Relaxed point defects in Bi4Ti3O12 (Cc)

Each is one defect in a periodic cell, named by the atoms that it adds and removes. Nearby atoms may have rearranged, and its site needn't be the most stable one. Unless it was free, the lattice is the bulk crystal's, which may come from another functional.

Ti in place of one O atom (Bi32O95Ti25, charge +3, atomic moments summing to 0.7 μB), loosely relaxed in r2SCAN:
152
Lattice="0.0104 0 -10.9134 0.0052 -10.7933 -5.4567 -16.5912 2.6983 0.0072" pbc="T T T"
O -10.541 -7.966 -15.347
O -15.202 -8.108 -15.167
O -4.979 -9.009 -14.262
O -0.938 -9.707 -13.998
Ti -6.915 -9.418 -13.981
Ti -2.703 -9.433 -14.049
Bi -13.739 -6.863 -13.953
Bi -4.738 -6.754 -13.769
Bi -9.156 -6.723 -13.771
Bi -16.392 -4.091 -13.521
O -7.197 -7.893 -12.965
O -2.868 -7.83 -12.99
O -11.038 -5.601 -12.959
O -10.629 -8.208 -12.649
O -6.742 -5.241 -12.589
O -3.263 -5.224 -12.58
O -10.572 -2.794 -12.61
O -14.963 -8.067 -12.443
O -14.922 -5.403 -12.421
O -15.204 -2.689 -12.347
O -5.022 -7.071 -11.517
O -8.967 -6.456 -11.466
O -4.976 -1.757 -11.502
O -8.826 -0.996 -11.502
O -0.947 -1.048 -11.418
Ti -6.907 -6.76 -11.257
Ti -2.728 -6.692 -11.302
O -0.953 -6.536 -11.326
Ti -2.694 -1.368 -11.312
Ti -11.123 -1.308 -11.275
Ti -6.91 -1.339 -11.262
Ti -10.963 -6.681 -11.218
O -12.91 -1.512 -11.229
Bi -1.061 -9.611 -11.082
Bi -4.846 -9.465 -11.05
Ti -14.875 -6.665 -11.003
Bi -9.094 -3.989 -11.021
Bi -4.747 -4.033 -11.025
Bi -16.536 -1.418 -10.873
Bi -13.987 1.254 -10.934
Bi -13.677 -3.752 -10.818
O -7.142 -8.332 -10.267
O -2.823 -2.972 -10.281
O -2.937 -8.284 -10.241
O -11.144 -5.139 -10.209
O -7.223 -2.883 -10.224
O -10.948 0.23 -10.209
O -10.804 -7.981 -9.871
O -6.682 -5.562 -9.871
O -3.301 -5.525 -9.863
O -10.522 -2.577 -9.909
O -3.278 -0.152 -9.888
O -6.57 -0.128 -9.911
O -15.027 -8.108 -9.745
O -14.839 -5.39 -9.661
O -15.189 -2.669 -9.642
O -15.285 0.004 -9.627
O -1.105 -9.806 -8.855
O -4.961 -9.051 -8.762
O -8.898 -4.43 -8.764
O -5.015 -3.667 -8.801
O -8.832 1.003 -8.774
O -12.913 1.613 -8.687
O -0.946 -4.43 -8.582
Ti -2.688 -4.07 -8.563
O -12.85 -3.578 -8.602
Ti -6.917 -9.433 -8.537
Ti -2.878 -9.431 -8.503
Ti -11.123 -4.021 -8.52
Ti -6.922 -4.039 -8.525
Ti -11.156 1.349 -8.546
Bi -4.743 -1.326 -8.358
Bi -9.145 -6.745 -8.283
Bi -4.788 -6.709 -8.306
Bi -9.124 -1.312 -8.297
Bi -16.474 -4.007 -8.154
Bi -13.961 -1.343 -8.144
Bi -16.422 1.439 -8.119
Bi -13.819 -6.795 -7.977
O -2.82 -2.441 -7.576
O -7.162 -7.866 -7.541
O -2.842 -7.842 -7.528
O -11.062 -5.609 -7.477
O -7.225 -2.51 -7.496
O -11.008 -0.21 -7.466
O -10.617 -8.206 -7.153
O -6.58 -5.234 -7.156
O -6.551 0.142 -7.189
O -3.358 0.146 -7.186
O -3.315 -5.243 -7.139
O -10.558 -2.784 -7.142
O -15.249 -8.085 -6.946
O -15.19 -5.41 -6.91
O -15.224 -2.689 -6.93
O -15.248 0.021 -6.86
O -4.985 -7.128 -6.051
O -8.859 -6.396 -6.083
O -4.967 -1.803 -6.091
O -0.935 -6.467 -5.967
O -8.814 -0.926 -6.038
Ti -2.833 -1.466 -5.857
O -1.03 -1.043 -5.88
O -12.921 -7.008 -5.76
Ti -6.918 -6.76 -5.804
Ti -2.701 -6.761 -5.842
Ti -11.147 -6.73 -5.805
O -12.95 -1.548 -5.804
Ti -6.891 -1.373 -5.815
Ti -11.182 -1.341 -5.813
Bi -4.789 -9.438 -5.567
Bi -4.809 -4.128 -5.562
Bi -9.12 -4.034 -5.561
Bi -9.163 1.315 -5.572
Bi -16.49 -6.754 -5.433
Bi -0.009 -4.172 -5.397
Bi -13.923 -3.985 -5.407
Bi -13.899 1.095 -5.389
O -2.817 -8.364 -4.824
O -7.179 -8.292 -4.792
O -10.989 -5.175 -4.751
O -2.839 -3.004 -4.823
O -7.175 -2.878 -4.77
O -11.007 0.21 -4.728
O -10.564 -2.571 -4.452
O -3.387 -0.167 -4.485
O -6.538 -0.145 -4.461
O -3.281 -5.58 -4.412
O -6.629 -5.535 -4.448
O -15.167 -5.432 -4.204
O -15.249 -2.736 -4.189
O -15.264 -0.07 -4.161
O -8.868 -4.372 -3.321
O -4.996 -3.694 -3.3
O -8.837 1.02 -3.337
O -0.95 -4.382 -3.173
O -12.912 -3.727 -3.191
Ti -2.696 -4.063 -3.098
Ti -11.169 -4.033 -3.087
Ti -11.225 1.337 -3.06
Ti -6.94 -4.051 -3.048
O -12.979 1.43 -2.973
Bi -9.14 -1.337 -2.857
Bi -4.803 -1.405 -2.849
Bi -14.002 -1.366 -2.707
Bi -16.54 1.421 -2.705
O -7.163 -2.482 -2.054
O -2.831 -2.435 -2.111
O -10.955 -0.228 -2.005
O -3.32 0.145 -1.683
O -6.608 0.156 -1.716
O -15.314 -0.014 -1.453
Bi -9.137 1.349 -0.128

Ti in place of one O atom (Bi32O95Ti25, charge +5, atomic moments summing to 0.9 μB), loosely relaxed in r2SCAN:
152
Lattice="0.0104 0 -10.9134 0.0052 -10.7933 -5.4567 -16.5912 2.6983 0.0072" pbc="T T T"
O -10.666 -8.009 -15.311
O -15.189 -8.163 -15.168
O -2.781 -8.038 -14.947
Ti -2.641 -9.718 -14.135
O -5.027 -9.114 -14.137
O -0.87 -9.837 -14.039
Ti -6.967 -9.463 -13.949
Bi -5.056 -6.824 -13.767
Bi -9.239 -6.694 -13.758
Bi -13.831 -6.948 -13.665
Bi -16.099 -4.21 -13.617
O -7.162 -7.802 -13.057
O -2.941 -6.122 -12.867
O -10.997 -5.577 -12.843
O -10.595 -8.189 -12.582
O -6.556 -5.205 -12.621
O -10.66 -2.789 -12.573
O -15.191 -8.149 -12.429
O -15.152 -2.732 -12.377
O -14.996 -5.467 -12.349
O -5.01 -7.2 -11.532
O -8.831 -6.373 -11.493
O -4.974 -1.699 -11.505
O -8.822 -1.009 -11.483
Ti -2.662 -1.326 -11.377
O -0.924 -1.002 -11.387
O -12.934 -7.062 -11.289
Ti -6.954 -6.766 -11.267
Ti -6.949 -1.383 -11.281
Ti -11.216 -6.779 -11.242
O -12.985 -1.549 -11.218
Ti -11.251 -1.369 -11.227
Bi -4.784 -9.443 -11.053
Ti -2.628 -6.68 -11.083
O -0.861 -6.493 -10.95
Bi -9.259 -4.085 -11.037
Bi -4.827 -3.923 -11.02
Bi -14.003 1.244 -10.985
Bi -9.237 1.301 -11.008
Bi -16.52 -6.854 -10.906
Bi -13.884 -4.033 -10.871
Bi -16.556 -1.47 -10.858
O -2.846 -8.415 -10.386
O -7.217 -8.317 -10.276
O -7.093 -2.988 -10.339
O -2.809 -2.913 -10.338
O -10.997 -5.226 -10.115
O -10.986 0.176 -10.12
O -10.614 -8.023 -9.853
O -6.535 -5.585 -9.873
O -3.305 -5.45 -9.895
O -6.61 -0.166 -9.885
O -3.226 -0.124 -9.937
O -10.648 -2.612 -9.839
O -15.226 -8.133 -9.689
O -15.227 -0.056 -9.672
O -15.197 -5.412 -9.644
O -15.209 -2.731 -9.645
O -4.97 -3.563 -8.857
O -4.991 -9.026 -8.831
O -8.815 -4.38 -8.757
O -8.864 1.038 -8.781
O -0.933 -9.732 -8.71
O -0.932 -4.238 -8.67
Ti -6.965 -9.408 -8.566
Ti -2.691 -9.448 -8.602
Ti -6.969 -4.008 -8.568
Ti -2.675 -3.906 -8.623
Ti -11.231 -4.041 -8.496
O -12.971 -3.861 -8.49
Ti -11.211 1.344 -8.509
O -12.955 1.535 -8.473
Bi -5.006 -6.758 -8.43
Bi -9.236 -6.73 -8.285
Bi -16.471 -4.098 -8.325
Bi -4.866 -1.371 -8.294
Bi -9.227 -1.331 -8.255
Bi -13.953 -6.799 -8.201
Bi -13.998 -1.366 -8.186
Bi -16.511 1.366 -8.215
O -7.052 -7.764 -7.622
O -2.705 -7.839 -7.571
O -7.102 -2.449 -7.581
O -2.827 -2.284 -7.614
O -10.948 -5.567 -7.375
O -10.957 -0.179 -7.371
O -6.487 -5.195 -7.173
O -3.273 -5.101 -7.207
O -10.655 -8.17 -7.129
O -10.645 -2.793 -7.121
O -6.765 0.185 -7.099
O -3.235 0.311 -7.079
O -15.23 -8.113 -6.97
O -15.226 -5.421 -6.938
O -15.265 -2.744 -6.945
O -15.254 -0.033 -6.925
Ti -2.921 -6.589 -6.182
O -4.881 -7.179 -6.1
O -5.009 -1.655 -6.09
O -8.777 -6.42 -6.02
O -8.866 -1.102 -5.973
Ti -2.669 -1.223 -5.91
O -0.92 -0.952 -5.894
O -12.987 -6.924 -5.843
Ti -11.257 -6.767 -5.784
Ti -6.926 -6.75 -5.832
O -12.982 -1.57 -5.806
Ti -11.244 -1.373 -5.771
Ti -6.972 -1.322 -5.777
Bi -5.042 -9.494 -5.567
Bi -13.952 -4.058 -5.563
Bi -5.037 -3.967 -5.649
Bi -16.451 -6.841 -5.479
O -1.143 -6.43 -5.54
Bi -9.236 -4.071 -5.528
Bi -16.515 -1.443 -5.498
Bi -14.001 1.304 -5.492
Bi -9.243 1.308 -5.544
O -7.04 -8.357 -4.887
O -7.058 -2.982 -4.862
O -2.759 -2.862 -4.922
O -10.962 -5.235 -4.645
O -10.987 0.158 -4.636
O -6.543 -5.548 -4.458
O -3.488 -5.424 -4.502
O -10.669 -2.631 -4.39
O -6.665 -0.189 -4.355
O -3.31 -0.155 -4.42
O -15.104 -5.468 -4.209
O -15.205 -2.747 -4.219
O -15.284 -0.06 -4.205
Ti -2.023 -6.332 -3.767
Ti -2.882 -3.735 -3.364
O -1.208 -4.566 -3.344
O -8.795 -4.351 -3.28
O -4.909 -3.6 -3.304
O -8.841 1.03 -3.226
Ti -11.284 -4.035 -3.053
Ti -6.928 -3.992 -3.059
O -13.001 -3.822 -3.064
O -12.989 1.541 -3.061
Ti -11.254 1.351 -3.042
Bi -4.845 -1.193 -2.85
Bi -13.99 -1.347 -2.772
Bi -9.259 -1.317 -2.822
Bi -16.532 1.384 -2.75
O -7.138 -2.396 -2.125
O -2.787 -2.396 -2.122
O -11.006 -0.179 -1.917
O -3.326 0.187 -1.724
O -6.532 0.261 -1.643
O -15.268 -0.011 -1.503

Ti in place of one O atom (Bi32O95Ti25, charge -1, atomic moments summing to 0.9 μB), loosely relaxed in r2SCAN:
152
Lattice="0.0104 0 -10.9134 0.0052 -10.7933 -5.4567 -16.5912 2.6983 0.0072" pbc="T T T"
O -7.285 -8.306 -15.644
O -10.679 -7.967 -15.37
O -15.186 -8.14 -15.237
O -0.824 -9.925 -14.239
O -5.121 -9.289 -14.214
Ti -6.987 -9.486 -14.046
Ti -2.46 -9.404 -13.898
Bi -9.36 -6.745 -13.867
Bi -16.401 -4.112 -13.84
Bi -13.904 -6.852 -13.676
O -7.576 -7.993 -12.954
Bi -4.737 -6.937 -13.023
O -11.158 -5.623 -12.996
O -1.857 -8.066 -12.688
O -10.647 -2.762 -12.676
O -10.653 -8.235 -12.649
O -15.243 -8.13 -12.498
O -15.225 -5.415 -12.459
O -2.438 -5.178 -12.452
O -15.24 -2.738 -12.451
O -7.146 -4.971 -12.411
Ti -7.18 -6.731 -11.535
O -5.027 -1.647 -11.516
O -8.934 -0.977 -11.541
O -13.003 -7.022 -11.421
Ti -2.313 -6.764 -11.352
O -9.106 -6.384 -11.437
O -12.966 -1.654 -11.399
Ti -11.237 -6.712 -11.271
Ti -11.219 -1.365 -11.318
Ti -6.914 -1.356 -11.289
Ti -2.632 -1.353 -11.274
O -0.885 -1.112 -11.299
Bi -4.902 -9.858 -11.247
Bi -4.758 -4.215 -11.055
Bi -9.116 -4.062 -11.106
Bi -13.955 -4.031 -11.037
Bi -13.958 1.317 -11.019
Bi -16.513 -6.749 -10.942
Bi -16.505 -1.463 -10.91
O -0.678 -6.509 -10.664
O -6.911 -8.18 -10.29
Ti -4.955 -7.284 -10.286
O -7.18 -2.976 -10.299
O -11.13 0.244 -10.291
O -3.048 -8.082 -10.152
O -11.178 -5.139 -10.246
O -2.831 -2.9 -10.191
O -6.233 -5.707 -10.032
O -10.716 -7.961 -9.902
O -10.659 -2.564 -9.896
O -3.221 -0.13 -9.88
O -3.367 -5.534 -9.842
O -6.858 -0.237 -9.847
O -15.237 -8.095 -9.744
O -15.188 -5.404 -9.723
O -15.132 -2.699 -9.693
O -15.192 -0.03 -9.727
O -8.762 -4.562 -8.905
O -4.965 -9.023 -8.843
O -5.003 -3.661 -8.791
O -9.014 0.942 -8.843
O -0.992 -9.319 -8.721
Ti -2.773 -9.312 -8.573
O -0.934 -4.313 -8.645
Ti -11.237 -4.054 -8.597
Ti -2.684 -4.065 -8.602
Ti -11.233 1.324 -8.58
O -12.979 1.634 -8.583
Ti -6.844 -9.386 -8.496
Ti -6.919 -4.016 -8.538
O -12.965 -3.791 -8.491
Bi -16.487 -4.091 -8.385
Bi -4.631 -1.424 -8.368
Bi -9.192 -1.33 -8.378
Bi -9.149 -6.819 -8.3
Bi -16.458 1.322 -8.321
Bi -13.95 -6.824 -8.241
Bi -13.899 -1.415 -8.212
Bi -4.779 -6.56 -7.755
O -11.096 -0.267 -7.56
O -7.072 -7.831 -7.457
O -10.991 -5.626 -7.533
O -7.278 -2.549 -7.526
O -2.849 -2.458 -7.508
O -10.688 -8.212 -7.186
O -2.959 -7.891 -7.227
O -10.599 -2.837 -7.199
O -3.184 0.127 -7.155
O -6.585 -5.225 -7.134
O -6.757 0.179 -7.113
O -15.223 -8.148 -7.033
O -15.192 -5.444 -7.003
O -3.196 -5.213 -7.011
O -15.205 -2.719 -7.001
O -15.179 -0.02 -6.998
O -8.916 -6.433 -6.071
O -5.083 -1.751 -6.098
O -8.94 -0.964 -6.102
O -12.983 -6.997 -5.942
Ti -11.242 -6.742 -5.888
O -12.945 -1.612 -5.907
Ti -11.199 -1.355 -5.876
Ti -7.016 -1.392 -5.803
Ti -2.609 -1.345 -5.798
O -0.863 -1.221 -5.822
O -5.027 -6.971 -5.695
O -0.847 -6.535 -5.656
Bi -16.487 -6.867 -5.582
Ti -7.03 -6.739 -5.645
Ti -2.577 -6.686 -5.61
Bi -9.222 -4.069 -5.579
Bi -13.989 -4.046 -5.613
Bi -16.448 -1.351 -5.562
Bi -9.155 1.332 -5.588
Bi -13.96 1.409 -5.56
Bi -4.567 -9.377 -5.467
Bi -4.709 -4.019 -5.322
O -11.09 -5.183 -4.792
O -7.305 -2.871 -4.763
O -10.996 0.242 -4.803
O -2.962 -2.831 -4.689
O -2.805 -8.299 -4.553
O -10.671 -2.575 -4.493
O -6.726 -0.153 -4.45
O -3.136 -0.065 -4.438
O -6.927 -5.491 -4.342
O -15.239 -5.419 -4.284
O -3.052 -5.384 -4.308
O -15.195 -2.682 -4.302
O -15.176 0.019 -4.299
O -9.049 -4.292 -3.331
O -0.726 -3.881 -3.27
O -8.821 1.173 -3.337
O -5.138 -3.679 -3.17
O -13 1.596 -3.164
Ti -11.241 -4.02 -3.121
O -12.988 -3.718 -3.103
Ti -11.257 1.367 -3.138
Ti -7.091 -3.991 -3.04
Ti -2.466 -4.043 -3.015
Bi -9.198 -1.285 -2.877
Bi -16.46 1.208 -2.853
Bi -13.928 -1.453 -2.787
Bi -4.658 -1.35 -2.795
O -7.312 -2.375 -2.093
O -11.069 -0.185 -2.064
O -2.865 -2.434 -2.029
O -6.641 0.214 -1.684
O -3.226 0.162 -1.703
O -15.222 -0.032 -1.544
Bi -9.227 1.276 -0.154

Ti in place of one Bi atom (Bi31O96Ti25, charge +1), loosely relaxed in r2SCAN:
152
Lattice="0.0104 0 -10.9134 0.0052 -10.7933 -5.4567 -16.5912 2.6983 0.0072" pbc="T T T"
O -10.618 -8.01 -15.331
O -15.258 -8.133 -15.128
O -4.936 -8.612 -14.249
O -0.921 -9.837 -14.063
Ti -2.658 -9.578 -14.1
Ti -6.914 -9.351 -14.008
Ti -4.16 -6.965 -13.694
Bi -9.222 -6.69 -13.736
Bi -14.046 -6.772 -13.633
Bi -16.559 -4.004 -13.615
O -2.664 -7.812 -13.085
O -7.342 -7.911 -12.966
O -10.977 -5.546 -12.838
O -10.628 -8.167 -12.611
O -3.293 -5.341 -12.626
O -6.7 -5.136 -12.551
O -10.628 -2.755 -12.611
O -15.273 -8.113 -12.387
O -15.274 -5.401 -12.368
O -15.272 -2.694 -12.39
O -4.93 -7.136 -11.892
O -4.917 -1.767 -11.524
O -8.753 -0.984 -11.483
Ti -6.874 -6.753 -11.365
O -8.802 -6.383 -11.449
O -0.975 -1.036 -11.353
O -12.974 -6.943 -11.26
O -0.927 -6.433 -11.294
O -12.977 -1.523 -11.296
Ti -11.237 -1.365 -11.259
Ti -6.859 -1.356 -11.264
Ti -2.721 -1.413 -11.311
Ti -11.236 -6.754 -11.24
Ti -2.674 -6.716 -11.211
Bi -4.793 -9.486 -11.07
Bi -9.163 -4.106 -11.009
Bi -4.803 -4.077 -11.043
Bi -0.012 -9.53 -10.869
Bi -14.057 -4.083 -10.916
Bi 0.005 -4.113 -10.854
Bi -14.033 1.313 -10.91
O -2.835 -8.357 -10.316
O -7.03 -8.316 -10.316
O -2.793 -2.976 -10.268
O -7.081 -2.941 -10.31
O -10.966 -5.218 -10.121
O -10.966 0.18 -10.142
O -10.627 -8.01 -9.873
O -6.459 -5.602 -9.932
O -3.28 -5.566 -9.865
O -10.651 -2.612 -9.877
O -3.315 -0.158 -9.87
O -6.423 -0.129 -9.904
O -15.279 -8.122 -9.662
O -15.275 -2.73 -9.652
O -15.299 -5.426 -9.64
O -15.267 -0.038 -9.633
O -4.922 -9.027 -8.784
O -8.765 -4.405 -8.792
O -4.926 -3.68 -8.804
O -8.77 0.952 -8.798
O -0.986 -9.774 -8.648
Ti -6.869 -9.387 -8.551
Ti -2.743 -9.445 -8.573
O -0.963 -4.377 -8.605
O -12.972 1.536 -8.552
Ti -11.245 -4.03 -8.529
Ti -6.873 -4.043 -8.549
Ti -2.721 -4.026 -8.52
O -12.984 -3.872 -8.529
Ti -11.235 1.36 -8.535
Bi -9.171 -6.71 -8.268
Bi -4.817 -6.733 -8.298
Bi -4.826 -1.36 -8.311
Bi -9.183 -1.321 -8.294
Bi -14.045 -6.747 -8.188
Bi 0.002 -6.695 -8.157
Bi -14.032 -1.37 -8.159
Bi -16.58 1.355 -8.126
O -7.122 -7.834 -7.576
O -7.082 -2.441 -7.604
O -2.781 -2.422 -7.551
O -2.792 -7.831 -7.544
O -10.948 -5.556 -7.396
O -10.955 -0.175 -7.423
O -10.643 -8.168 -7.155
O -6.553 -5.217 -7.156
O -10.63 -2.772 -7.151
O -6.412 0.212 -7.224
O -3.325 0.185 -7.174
O -3.298 -5.227 -7.089
O -15.274 -8.095 -6.944
O -15.288 -5.397 -6.913
O -15.281 -2.707 -6.926
O -15.275 -0.009 -6.906
O -4.973 -7.167 -6.099
O -4.931 -1.807 -6.071
O -8.754 -0.955 -6.083
O -8.799 -6.4 -6.032
O -0.985 -1.071 -5.877
O -12.973 -6.927 -5.831
Ti -11.235 -6.75 -5.806
Ti -6.895 -6.759 -5.759
Ti -2.736 -6.818 -5.848
O -1.003 -6.4 -5.842
O -12.974 -1.524 -5.822
Ti -6.878 -1.377 -5.828
Ti -2.739 -1.425 -5.818
Ti -11.234 -1.345 -5.808
Bi -4.799 -9.459 -5.628
Bi -9.149 1.353 -5.556
Bi -14.041 -4.069 -5.451
Bi -9.185 -4.078 -5.537
Bi -4.836 -4.111 -5.543
Bi -16.561 -6.83 -5.444
Bi -0.031 -4.13 -5.404
Bi -14.049 1.312 -5.437
O -7.126 -2.921 -4.855
O -7.158 -8.361 -4.845
O -2.753 -8.408 -4.833
O -2.818 -3.074 -4.835
O -10.961 -5.224 -4.662
O -10.939 0.185 -4.692
O -6.504 -0.168 -4.464
O -6.592 -5.568 -4.403
O -10.635 -2.598 -4.432
O -3.315 -0.181 -4.444
O -3.499 -5.793 -4.245
O -15.283 -5.428 -4.186
O -15.283 -2.726 -4.203
O -15.309 -0.028 -4.172
O -8.828 -4.332 -3.308
O -4.962 -3.639 -3.302
O -8.764 1.011 -3.326
O -1.022 -4.438 -3.201
Ti -2.773 -4.062 -3.088
Ti -11.237 -4.016 -3.07
Ti -6.9 -4.046 -3.057
O -12.974 -3.825 -3.105
Ti -11.234 1.356 -3.083
O -12.974 1.515 -3.101
Bi -4.85 -1.33 -2.86
Bi -9.16 -1.323 -2.817
Bi -14.047 -1.347 -2.717
Bi -0.006 -1.308 -2.692
O -2.789 -2.482 -2.083
O -7.092 -2.388 -2.134
O -10.932 -0.155 -1.941
O -6.487 0.21 -1.704
O -3.323 0.163 -1.696
O -15.301 0.008 -1.45
Bi -9.21 1.314 -0.12

Bi in place of one O atom (Bi33O95Ti24, charge +1), loosely relaxed in r2SCAN:
152
Lattice="0.0104 0 -10.9134 0.0052 -10.7933 -5.4567 -16.5912 2.6983 0.0072" pbc="T T T"
O -7.272 -8.291 -15.691
O -10.497 -8.054 -15.4
O -15.297 -8.036 -15.103
Bi -8.997 -6.699 -14.273
O -5.004 -9.05 -14.229
O -0.959 -9.701 -14.022
Ti -6.93 -9.439 -13.972
Ti -2.71 -9.416 -13.991
O -12.956 -4.176 -13.969
Bi -4.747 -6.729 -13.796
Bi -14.042 -6.471 -13.739
Bi -0.119 -6.6 -13.63
O -7.245 -7.871 -12.98
O -2.81 -7.801 -13.014
O -10.638 -5.659 -12.961
O -10.32 -8.306 -12.71
O -6.555 -5.239 -12.62
O -3.294 -5.234 -12.604
O -10.725 -2.833 -12.645
O -15.407 -5.264 -12.422
O -15.436 -2.534 -12.446
O -15.17 -7.966 -12.298
O -4.936 -7.183 -11.527
Ti -10.384 -6.942 -11.482
O -4.938 -1.753 -11.509
O -8.805 -1.154 -11.513
Ti -6.817 -6.794 -11.255
Ti -2.722 -6.744 -11.284
O -0.989 -6.387 -11.323
O -13.025 -1.494 -11.305
Ti -11.283 -1.395 -11.305
Ti -6.861 -1.378 -11.274
Ti -2.727 -1.37 -11.268
O -0.975 -1.081 -11.299
O -8.672 -6.261 -11.19
Bi -4.732 -9.484 -11.025
Bi -4.789 -4.077 -11.036
Bi -9.131 -3.978 -11.018
Bi -14.213 -3.867 -10.962
Bi -0.028 -9.476 -10.867
Bi -0.073 -3.923 -10.865
Bi -14.042 1.453 -10.873
Bi -12.897 -6.555 -10.842
O -2.826 -8.37 -10.269
O -7.103 -2.998 -10.331
O -2.813 -2.984 -10.288
O -7.12 -8.336 -10.244
O -11.013 -5.383 -10.208
O -10.962 0.132 -10.192
O -10.33 -8.135 -9.923
O -6.405 -5.581 -9.874
O -3.305 -5.563 -9.854
O -10.718 -2.686 -9.929
O -6.572 -0.188 -9.905
O -3.287 -0.156 -9.853
O -15.299 -8.075 -9.602
O -15.468 -5.29 -9.598
O -15.416 -2.563 -9.611
O -15.31 0.081 -9.622
O -4.956 -9.09 -8.768
O -8.814 -4.369 -8.808
O -4.94 -3.61 -8.788
O -8.805 0.844 -8.838
O -0.978 -9.749 -8.58
O -0.991 -4.243 -8.56
Ti -11.311 -4.093 -8.583
Ti -6.878 -4.056 -8.56
Ti -2.741 -3.985 -8.553
O -13.045 -3.906 -8.587
Ti -11.147 1.27 -8.587
O -12.873 1.526 -8.615
Ti -6.87 -9.458 -8.503
Ti -2.725 -9.421 -8.541
Bi -9.157 -6.738 -8.308
Bi -4.731 -6.714 -8.334
Bi -9.193 -1.409 -8.297
Bi -4.772 -1.332 -8.315
Bi -0.11 -6.587 -8.195
Bi -14.1 -1.274 -8.197
Bi -14.172 -6.6 -8.082
Bi -16.52 1.529 -8.103
O -7.083 -2.47 -7.602
O -2.839 -2.38 -7.554
O -7.203 -7.915 -7.522
O -2.803 -7.815 -7.536
O -11.017 -5.63 -7.461
O -10.953 -0.246 -7.44
O -10.593 -8.215 -7.197
O -6.571 -5.254 -7.184
O -10.756 -2.852 -7.195
O -3.322 -5.232 -7.148
O -6.653 0.173 -7.134
O -3.281 0.191 -7.117
O -15.368 -8.037 -6.859
O -15.477 -5.258 -6.859
O -15.335 -2.62 -6.945
O -15.282 0.072 -6.907
O -4.946 -1.721 -6.061
O -8.836 -1.233 -6.05
O -4.984 -7.171 -6.046
O -8.805 -6.345 -6.013
Ti -11.218 -6.789 -5.875
O -12.953 -6.979 -5.759
Ti -6.879 -6.78 -5.842
Ti -2.751 -6.74 -5.823
O -1.026 -6.335 -5.809
O -13.032 -1.45 -5.813
Ti -11.283 -1.403 -5.824
Ti -6.864 -1.432 -5.826
Ti -2.704 -1.346 -5.832
O -0.953 -1.026 -5.841
Bi -4.735 -9.48 -5.562
Bi -9.192 -4.012 -5.626
Bi -4.767 -4.036 -5.594
Bi -14.16 -3.953 -5.506
Bi -8.962 1.076 -5.511
Bi -0.083 -9.462 -5.398
Bi -0.098 -4.08 -5.421
Bi -14.066 1.253 -5.374
O -7.043 -3.012 -4.885
O -2.828 -2.976 -4.854
O -2.841 -8.364 -4.809
O -10.863 -5.318 -4.698
O -10.9 0.093 -4.704
O -10.757 -2.709 -4.465
O -6.644 -0.201 -4.457
O -6.592 -5.631 -4.405
O -3.348 -5.556 -4.408
O -3.29 -0.168 -4.399
O -15.398 -5.316 -4.226
O -15.326 -2.658 -4.216
O -15.366 0.005 -4.146
O -8.779 -4.315 -3.405
O -4.936 -3.65 -3.34
O -8.771 0.854 -3.268
O -1.011 -4.306 -3.211
Ti -11.205 -4.14 -3.091
Ti -6.871 -4.039 -3.093
Ti -2.767 -4.012 -3.102
Ti -11.164 1.285 -3.124
O -12.913 1.391 -3.137
Bi -9.189 -1.421 -2.831
Bi -4.755 -1.334 -2.845
Bi -14.12 -1.234 -2.707
Bi -0.055 -1.216 -2.671
O -7.1 -2.466 -2.137
O -2.828 -2.405 -2.105
O -10.925 -0.219 -1.964
O -6.559 0.148 -1.672
O -3.297 0.167 -1.664
O -15.306 0.1 -1.442
Bi -9.148 1.211 -0.163
